Relaxed structures from a DFT study of these cases:
- the B step (close-packed, with a triangular microfacet) on the N-ended (111) surface of TiN (Fm-3m); unreconstructed, one layer high, from the vicinal (331) surface with terraces 6.0 Å wide
- the (331) surface of TiN (Fm-3m); unreconstructed, vicinal to N-ended (111)

They can include metastable forms, forms that only their symmetry keeps from distorting, and reference structures, such as a clean host or a free molecule. Many lattices were held, and may come from another functional.

A slab (18 N and 17 Ti atoms), relaxed in PBEsol:
35
Lattice="2.9776 0 0 1.4888 6.4894 0 0 0 28.4" pbc="T T F"
N 1.489 2.157 6.1
Ti 1.489 0.328 6.705
N 2.978 4.818 7.03
Ti 2.978 2.818 7.142
N 2.978 0.676 7.947
Ti 1.489 5.049 8.428
N 1.489 3.053 8.835
Ti 1.489 1.057 9.386
N 2.978 5.473 9.869
Ti 2.978 3.435 10.327
N 2.978 1.376 10.833
Ti 1.489 5.798 11.302
N 1.489 3.755 11.782
Ti 1.489 1.718 12.271
N 2.978 6.15 12.748
Ti 2.978 4.101 13.23
N 2.978 2.05 13.712
Ti 0 0 14.2
N 1.489 4.439 14.688
Ti 1.489 2.388 15.17
N 1.489 0.339 15.652
Ti 2.978 4.772 16.129
N 2.978 2.735 16.618
Ti 2.978 0.691 17.098
N 1.489 5.114 17.567
Ti 1.489 3.054 18.073
N 1.489 1.017 18.531
Ti 2.978 5.433 19.014
N 2.978 3.436 19.565
Ti 2.978 1.441 19.972
N 1.489 5.814 20.453
Ti 1.489 3.671 21.258
N 1.489 1.671 21.37
Ti 2.978 6.161 21.695
N 2.978 4.332 22.3

A slab (13 N and 12 Ti atoms), relaxed in PBEsol:
25
Lattice="2.9776 0 0 1.4888 6.4894 0 0 0 23.6" pbc="T T F"
N 0.744 1.636 6.115
Ti 2.233 6.296 6.721
N 2.233 4.295 7.045
Ti 2.233 2.295 7.158
N 2.233 0.154 7.958
Ti 3.722 4.53 8.436
N 0.744 2.532 8.851
Ti 0.744 0.533 9.403
N 2.233 4.952 9.888
Ti 2.233 2.919 10.341
N 2.233 0.86 10.846
Ti 3.722 5.275 11.314
N 0.744 3.245 11.8
Ti 0.744 1.215 12.286
N 2.233 5.63 12.754
Ti 2.233 3.571 13.259
N 2.233 1.537 13.712
Ti 3.722 5.956 14.197
N 3.722 3.957 14.749
Ti 0.744 1.959 15.164
N 2.233 6.336 15.642
Ti 2.233 4.194 16.442
N 2.233 2.194 16.555
Ti 2.233 0.193 16.879
N 3.722 4.854 17.485

A slab (19 N and 16 Ti atoms), relaxed in PBEsol:
35
Lattice="2.9776 0 0 1.4888 6.4894 0 0 0 29.4" pbc="T T F"
N 0.744 0.951 5.999
Ti 2.233 1.29 6.955
N 2.233 3.334 7.13
Ti 3.722 3.861 8.098
N 3.722 5.914 8.109
N 0.744 1.825 9.014
Ti 2.233 6.278 9.247
N 2.233 4.249 9.907
Ti 2.233 2.21 10.284
N 2.233 0.158 10.854
Ti 3.722 4.6 11.321
N 0.744 2.552 11.791
Ti 0.744 0.506 12.295
N 2.233 4.95 12.766
Ti 2.233 2.902 13.244
N 2.233 0.856 13.74
Ti 3.722 5.291 14.205
N 0.744 3.245 14.7
Ti 0.744 1.198 15.195
N 2.233 5.633 15.66
Ti 2.233 3.587 16.156
N 2.233 1.54 16.634
Ti 3.722 5.984 17.105
N 3.722 3.938 17.609
Ti 0.744 1.889 18.079
N 2.233 6.332 18.546
Ti 2.233 4.279 19.116
N 2.233 2.241 19.493
Ti 2.233 0.211 20.153
N 3.722 4.664 20.386
N 0.744 0.575 21.291
Ti 0.744 2.628 21.302
N 2.233 3.155 22.27
Ti 2.233 5.199 22.445
N 3.722 5.539 23.401

A slab (14 N and 11 Ti atoms), relaxed in PBEsol:
25
Lattice="2.9776 0 0 1.4888 6.4894 0 0 0 24.6" pbc="T T F"
N 2.978 0.456 6.022
Ti 1.489 0.795 6.979
N 1.489 2.839 7.141
Ti 2.978 3.359 8.115
N 2.978 5.416 8.127
N 2.978 1.327 9.026
Ti 1.489 5.776 9.265
N 1.489 3.744 9.917
Ti 1.489 1.71 10.303
N 2.978 6.139 10.868
Ti 2.978 4.088 11.332
N 2.978 2.045 11.807
Ti 0 0 12.3
N 1.489 4.445 12.793
Ti 1.489 2.401 13.268
N 1.489 0.351 13.732
Ti 2.978 4.779 14.297
N 2.978 2.745 14.683
Ti 2.978 0.713 15.335
N 1.489 5.163 15.574
N 1.489 1.074 16.473
Ti 1.489 3.131 16.485
N 2.978 3.651 17.459
Ti 2.978 5.694 17.621
N 1.489 6.033 18.578
